Relaxed structures from a DFT study of an O vacancy near the interface of monoclinic HfO2(001) on amorphous SiO2

They can include metastable forms and reference structures, such as a clean host or a free molecule. Learned potentials proposed many of the starting structures, and made any amorphous part.

A periodic cell (Hf100O355Si78, charge +2), relaxed in HSE06:
533
Lattice="11.5873 11.5557 0 -11.3424 11.5557 0 0 0 26.6217" pbc="T T T"
O -0.966 1.839 0.109
O 0.53 4.085 0.059
O 2.89 8.648 0.124
O -3.526 8.825 0.098
O 7.94 8.852 0.1
O -8.012 11.331 0.075
O 3.44 11.317 0.114
O -0.863 13.391 0.114
O 0.63 15.639 0.05
O 3.009 20.197 0.075
O 1.204 6.729 0.244
O 1.296 18.298 0.178
O -5.185 15.715 0.32
O 6.284 15.695 0.318
O -1.834 5.298 0.522
O 0.592 9.302 0.545
O -8.557 13.863 0.511
O 2.889 13.851 0.526
O -1.738 16.867 0.496
O 0.718 20.864 0.491
O -3.893 11.811 0.626
O 7.579 11.81 0.634
O 5.482 7.013 0.742
Hf -5.783 11.402 0.671
Hf 5.687 11.405 0.692
O -6.011 7.006 0.751
Hf 3.577 6.786 0.941
Hf 3.666 18.333 0.929
Hf -1.468 9.011 0.984
Hf -1.338 20.574 0.954
Hf 0.788 2.232 1.223
Hf 0.894 13.785 1.225
Hf -3.703 4.479 1.256
Hf -3.583 16.042 1.26
Hf -2.226 12.342 1.414
Hf 9.25 12.346 1.408
Hf 4.849 14.747 1.406
Hf -6.617 14.752 1.397
Hf -9.058 10.099 1.535
Hf 0.13 5.58 1.597
Hf 2.406 10.1 1.578
Hf 0.245 17.15 1.565
Hf -4.647 7.984 1.669
Hf 6.832 7.997 1.676
O 3.619 4.914 1.769
O -10.145 11.871 1.774
O 1.309 11.867 1.793
O -3.038 14.237 1.825
O 8.437 14.237 1.829
O 3.736 16.457 1.757
O -5.618 9.721 1.871
O 5.845 9.722 1.889
O -0.835 7.348 2.017
O -0.718 18.91 1.99
O -1.342 10.687 2.412
O 10.13 10.688 2.392
O -5.873 13.008 2.365
O 5.594 13.001 2.382
O 0.908 3.77 2.55
O -3.723 6.161 2.468
O 1.025 15.334 2.537
O -3.598 17.722 2.47
O 3.283 8.34 2.587
O -8.183 8.354 2.551
O -0.641 1.741 2.741
O -2.853 8.662 2.716
O 8.62 8.668 2.716
O -0.528 13.3 2.742
O -7.606 10.965 2.762
O 3.858 10.956 2.799
O -5.042 15.574 2.84
O 6.426 15.566 2.834
O 1.79 17.827 2.803
O 1.653 6.254 2.864
O -1.154 5.103 3.226
O -7.803 14.407 3.225
O 3.664 14.406 3.236
O -1.026 16.667 3.208
O 1.249 9.732 3.296
O -3.199 12.111 3.294
O 8.272 12.109 3.289
O 1.372 21.291 3.256
O -5.577 7.577 3.489
O 5.888 7.573 3.488
Hf -11.126 11.551 3.647
Hf 2.624 4.614 3.705
Hf -1.976 6.96 3.707
Hf -6.633 9.344 3.729
Hf 0.329 11.552 3.661
Hf -4.2 13.84 3.69
Hf 7.269 13.837 3.694
Hf 2.735 16.172 3.682
Hf -1.849 18.52 3.7
Hf 4.838 9.337 3.751
Hf -7.373 12.603 4.02
Hf 4.091 12.606 4.037
Hf 1.772 7.921 4.144
Hf -2.805 10.292 4.1
Hf 8.671 10.296 4.094
Hf -0.487 14.908 4.146
Hf 1.889 19.485 4.112
Hf -0.608 3.348 4.157
Hf -5.154 5.683 4.171
Hf -5.024 17.243 4.179
O -4.82 10.043 4.439
O -9.406 12.343 4.409
O 2.056 12.34 4.416
O -2.607 3.026 4.524
O 4.324 5.384 4.496
O 6.658 10.025 4.458
O -2.49 14.591 4.51
O 4.439 16.937 4.474
O -0.241 7.538 4.584
O -0.117 19.11 4.558
O 10.546 10.552 5.045
O -5.485 12.866 5.042
O 5.984 12.862 5.046
O 1.304 3.636 5.107
O -3.252 5.923 5.123
O -7.828 8.246 5.142
O -0.924 10.544 5.058
O 1.425 15.184 5.096
O -3.123 17.484 5.119
O 3.648 8.241 5.173
O -0.309 1.465 5.343
O -7.102 10.721 5.323
O -0.197 13.019 5.332
O -2.517 8.376 5.363
O 4.38 10.708 5.357
O -4.738 15.328 5.408
O 6.729 15.323 5.394
O 2.185 17.624 5.399
O -2.385 19.936 5.372
O 2.077 6.07 5.454
O 1.366 8.96 5.937
O -3.193 11.282 5.935
O 8.283 11.299 5.925
O -7.746 13.599 5.899
O 3.717 13.59 5.911
O 1.482 20.529 5.906
O -0.966 4.393 5.955
O -5.514 6.57 6.048
O -0.845 15.933 5.95
O 5.962 6.588 6.058
Hf 1.598 1.737 6.277
Hf -2.982 4.048 6.349
Hf -0.613 8.611 6.332
Hf -5.199 10.967 6.277
Hf 6.287 10.961 6.286
Hf 1.712 13.289 6.275
Hf -2.854 15.592 6.345
Hf -0.486 20.171 6.334
Hf 3.944 6.342 6.389
Hf 4.046 17.902 6.358
Hf 3.118 9.639 6.744
Hf -8.366 9.66 6.721
Hf -1.453 11.984 6.708
Hf 10.028 11.968 6.708
Hf -6.03 14.301 6.723
Hf 5.436 14.303 6.72
Hf 0.774 5.051 6.79
Hf -3.772 7.336 6.773
Hf 0.897 16.612 6.774
Hf -3.628 18.892 6.786
O -4.794 9.095 7.041
O -9.335 11.448 7.046
O 2.139 11.427 7.039
O 6.727 9.115 7.097
O -2.393 13.782 7.142
O 4.482 16.08 7.144
O 4.351 4.519 7.157
O 9.104 13.793 7.154
O -0.019 18.406 7.23
O -0.117 6.859 7.27
O -0.464 21.828 7.647
O 1.644 3.347 7.72
O -7.48 7.958 7.738
O -0.595 10.272 7.652
O -5.144 12.603 7.677
O 6.332 12.599 7.665
O 1.775 14.902 7.708
O -2.893 5.646 7.782
O 4.005 7.943 7.782
O -2.76 17.193 7.766
O -6.694 10.542 7.893
O 4.797 10.507 7.932
O 0.227 12.84 7.932
O 0.093 1.281 7.957
O -2.107 8.167 8.005
O -4.314 15.158 8.031
O 7.139 15.174 8.005
O 2.569 17.462 8.033
O -1.981 19.738 8.039
O 2.453 5.893 8.107
O 2.012 9.275 8.528
O -2.506 11.65 8.525
O 8.952 11.635 8.523
O -7.081 13.986 8.543
O 4.406 13.977 8.549
O 2.14 20.863 8.506
O -0.346 4.682 8.604
O -0.174 16.256 8.607
O -4.811 7.025 8.669
O 6.692 7.022 8.686
Hf 1.096 11.108 8.847
Hf -5.825 8.797 8.871
Hf 5.702 8.804 8.915
Hf -10.363 11.115 8.881
Hf -3.454 13.418 8.945
Hf 8.024 13.416 8.903
Hf 3.318 4.183 8.999
Hf -1.237 6.487 9.044
Hf 3.431 15.748 8.969
Hf -1.096 18.053 9.064
Hf -2.064 9.823 9.3
Hf 4.832 12.14 9.278
Hf -6.647 12.158 9.292
Hf 0.115 2.866 9.354
Hf -4.399 5.203 9.432
Hf 9.396 9.83 9.35
Hf 0.268 14.443 9.363
Hf -4.167 16.73 9.422
Hf 2.596 19.095 9.431
Hf 2.486 7.546 9.45
O -4.07 9.555 9.592
O 2.84 11.788 9.649
O 7.404 9.546 9.722
O -8.644 11.854 9.686
O -1.718 14.009 9.85
O -6.213 16.478 9.816
O -1.867 2.44 9.912
O 5.199 16.438 9.871
O 0.644 18.643 9.928
O 0.552 6.998 9.984
O -0.153 10.047 10.199
O -0.08 21.702 10.207
O 1.933 3.222 10.311
O -4.807 12.417 10.299
O 6.709 12.385 10.265
O 2.137 14.701 10.303
O -2.547 5.41 10.434
O -7.061 7.721 10.363
O 4.451 7.74 10.385
O -6.352 10.212 10.411
O -2.326 16.899 10.383
O 5.138 10.203 10.523
O 0.59 12.502 10.501
O 0.463 1.014 10.565
O 7.425 14.846 10.553
O 2.934 17.132 10.643
O -1.755 7.9 10.699
O -4.01 14.845 10.651
O -1.642 19.473 10.748
O 2.896 5.55 10.765
O -2.45 10.867 11.068
O 8.983 10.941 11.147
O 4.438 13.148 11.075
O -7.056 13.271 11.098
O 2.199 20.359 11.089
O -0.317 3.933 11.224
O 2.139 8.753 11.162
O -0.092 15.393 11.253
Hf 4.837 6.009 11.48
O -4.774 6.098 11.546
Hf -4.416 10.415 11.458
Hf 2.442 12.744 11.491
O -4.543 17.696 11.462
Hf -2.331 3.639 11.608
Hf 7.076 10.449 11.593
Hf -9.009 12.788 11.564
Hf -2.128 15.129 11.618
Hf 4.807 17.464 11.637
Hf 0.136 8.233 11.699
Hf 0.249 19.798 11.717
Hf -7.618 9.429 11.824
Hf -0.675 11.445 11.772
Hf 10.766 11.532 11.834
Hf 6.234 13.73 11.809
Hf 3.889 9.44 11.926
Hf 1.369 4.64 11.951
Hf -5.291 13.69 11.979
Hf 1.664 16.119 12.041
O -3.961 8.705 12.212
Hf -3.018 7.04 12.273
O -8.434 11.126 12.296
O 3.028 11.097 12.323
O 7.514 8.747 12.369
Hf -2.881 18.605 12.384
O 5.109 15.358 12.534
O 1.492 6.773 12.63
O -6.325 15.576 12.587
O 1.567 18.411 12.599
O -4.028 12.038 12.736
O -1.64 13.134 12.655
O -0.286 21.399 12.725
O 2.506 3.053 12.83
O -0.458 9.793 12.751
O 9.754 13.207 12.807
O 2.644 14.406 12.837
O -6.026 10.298 12.921
O 7.32 12.206 12.895
O 4.008 7.561 13.011
O -7.474 7.677 12.958
O -2.249 5.003 13.146
O -0.94 7.023 13.083
O 5.469 10.451 13.1
O -10.62 12.239 13.143
O 0.849 12.218 13.088
O 7.718 14.604 13.06
O -2.041 16.496 13.089
O -3.67 14.43 13.226
O -0.855 18.606 13.187
O 3.392 16.927 13.292
Si 3.751 3.783 13.54
Si -2.996 13 13.537
O 4.858 13.069 13.63
Si 4.087 14.584 13.559
O 0.554 16.294 13.649
Si 2.833 18.427 13.595
O 0.357 4.703 13.669
Si 2.699 6.862 13.677
O -6.212 12.891 13.662
Si 8.369 13.239 13.655
O 3.165 5.294 13.794
Si -0.946 5.589 13.935
Si -0.785 17.111 13.94
Si -6.148 11.355 14.141
O 1.618 9.873 14.272
Si 5.186 11.538 14.266
O 1.779 21.397 14.276
O -3.174 7.372 14.36
Si -10.581 11.301 14.449
Si 0.97 11.392 14.444
O -3.237 18.53 14.376
O 2.243 7.476 15.107
O -4.915 10.88 15.11
O -7.368 10.979 15.101
O 10.86 11.054 15.087
O -2.837 12.44 15.062
O -7.323 14.783 15.051
O 3.934 14.972 15.075
O 2.458 18.987 15.074
O 4.038 10.854 15.158
O -0.477 11.198 15.2
O 8.334 13.238 15.28
O 6.299 11.786 15.395
Si 1.544 8.871 15.54
O -0.957 16.915 15.544
O -1.111 5.543 15.558
O 9.022 9.131 15.625
O -9.698 12.009 15.636
O 1.875 12.091 15.604
Si 1.792 20.388 15.556
Si -3.206 7.951 15.801
O -2.627 9.752 15.807
Si -3.078 19.242 15.789
O -0.043 8.735 15.913
Si -3.605 11.262 15.86
O 0.255 20.258 16.017
Si -0.931 21.376 16.053
Si -0.966 10.03 16.175
Si -8.459 11.149 16.238
Si 7.025 12.941 16.24
Si 2.974 11.127 16.322
Si 3.809 3.926 16.42
O 6.784 7.87 16.418
O -4.655 8.039 16.444
O 6.098 14.27 16.41
Si 4.685 15.072 16.483
O 4.305 5.394 16.553
O -8.942 9.652 16.684
O 2.306 9.678 16.725
O 4.854 16.654 16.735
O -2.253 7.316 16.957
O -2.312 18.436 16.998
Si -1.181 6.079 17.073
Si -1.082 17.393 17.079
O -3.857 11.682 17.385
O 0.248 6.679 17.548
O 10.28 10.425 17.532
O -7.844 12.009 17.467
O -8.204 14.669 17.541
O 4.553 7.87 17.639
O 3.586 11.852 17.608
O 3.648 14.483 17.561
O 0.28 18.123 17.552
O -6.857 7.57 17.694
O -1.047 10.466 17.693
O 7.34 12.381 17.723
Si 6.111 8.4 17.764
O 6.333 9.975 17.816
Si 4.146 6.348 17.92
Si -5.368 8.151 17.888
Si 4.296 17.578 17.941
O 2.718 17.508 18.131
O -1.504 4.951 18.233
O -1.298 16.236 18.237
O 2.636 6.086 18.316
O -5.233 9.681 18.299
Si -8.374 13.23 18.361
Si 3.22 13.206 18.434
O 1.419 1.514 18.663
Si 7.03 11.119 18.719
Si -4.368 10.945 18.767
O 1.645 13.164 18.77
Si 1.319 17.972 18.768
O 5.16 5.652 18.946
Si 1.179 6.496 18.852
O -4.692 7.32 19.099
Si 10.04 10.611 19.103
O 6.649 7.769 19.166
O 5.057 17.006 19.244
Si -1.354 10.655 19.277
O 8.442 10.666 19.371
O -2.961 10.653 19.529
O 10.734 11.986 19.579
O -7.397 13.449 19.601
O 1.491 19.359 19.557
Si -0.797 4.483 19.665
O 1.357 7.85 19.663
O -5.44 11.718 19.659
O -0.623 12.009 19.708
Si -0.605 15.985 19.715
O -0.407 2.929 19.8
O 0.584 5.323 19.767
O 4.117 13.271 19.755
O 0.755 16.852 19.778
Si 0.311 1.492 19.858
O 5.936 11.366 19.874
O -0.599 20.957 19.915
Si -5.324 6.163 20.036
Si 6.167 6.445 19.954
Si 0.567 13.07 19.982
O -0.209 14.466 20.039
O -0.693 9.426 20.073
O -3.95 17.041 20.285
O -4.125 5.158 20.356
O -9.681 10.223 20.392
O 1.837 10.226 20.544
Si 0.867 20.525 20.46
Si 0.779 9.001 20.605
Si -6.524 12.486 20.579
Si 4.982 12.333 20.738
O -1.559 16.428 20.939
O -1.682 4.816 20.966
O -10.183 12.646 21.201
O 5.32 6.781 21.298
O 1.386 12.645 21.332
O -5.989 6.691 21.422
O -7.666 11.629 21.383
Si -9.273 11.312 21.53
O 6.05 13.23 21.531
O -5.541 13.341 21.496
Si -3.023 16.616 21.543
Si -3.144 4.913 21.617
O 3.858 11.565 21.649
Si 2.25 11.303 21.702
O -6.16 15.773 21.953
O 0.737 20.078 22.013
O 0.645 8.494 22.127
O -3.624 15.216 22.148
O 5.394 15.674 22.059
O 7.933 15.072 22.299
Si -5.117 14.61 22.377
Si 4.981 5.732 22.489
Si 6.42 14.486 22.451
Si 5.164 17.194 22.577
O -3.054 17.829 22.632
O -3.212 6.169 22.656
O -9.701 10.654 22.968
O 3.51 5.854 23.082
O 1.754 10.644 23.116
O 3.663 17.325 23.085
Si 0.914 20.931 23.377
Si 0.793 9.357 23.485
O -5.356 17.48 23.732
O -5.479 5.856 23.866
O -5.287 14.057 23.892
Si -3.955 18.221 23.939
O -0.526 21.409 23.91
Si -4.077 6.611 23.977
O -0.662 9.816 23.98
O 6.184 13.938 23.957
O -4.343 8.176 24.23
O 7.103 8.215 24.234
O -1.217 12.249 24.341
O 10.26 12.272 24.328
O -0.222 2.993 24.42
O 1.715 4.681 24.371
O -0.124 14.532 24.42
O 1.824 16.204 24.363
Si 3.22 5.197 24.548
O -3.171 10.399 24.493
O 8.304 10.418 24.483
O 1.363 8.408 24.647
O -7.813 13.014 24.582
O 3.634 12.966 24.611
Si 3.334 16.698 24.553
O 1.488 20.006 24.569
O -0.637 17.053 24.743
O -0.743 5.506 24.762
Si -1.652 10.76 24.818
Si 9.831 10.774 24.784
Si -6.535 14.009 24.899
Si 4.913 13.954 24.927
O 4.27 15.421 24.923
O -7.184 15.476 24.905
Si 0.339 4.362 25.073
Si 0.44 15.906 25.061
Si -0.368 1.622 25.211
Si -0.263 13.166 25.219
O -3.205 17.603 25.234
O -3.305 6.037 25.279
Si -4.185 9.408 25.288
Si 7.284 9.443 25.29
O 3.46 6.242 25.694
O -5.512 10.199 25.705
O 5.955 10.229 25.71
O -10.209 12.642 25.675
O 1.236 12.631 25.696
Si -1.676 17.774 25.743
O 3.567 17.753 25.693
Si -1.775 6.213 25.777
O -1.308 7.714 26.024
Si 2.871 12.64 26.005
Si -8.573 12.664 25.975
O -1.21 19.277 25.986
Si 1.393 8.211 26.24
Si 1.512 19.779 26.166
O -1.493 10.757 26.434
O 9.99 10.761 26.401
O -6.133 13.398 26.364
O 5.309 13.372 26.403
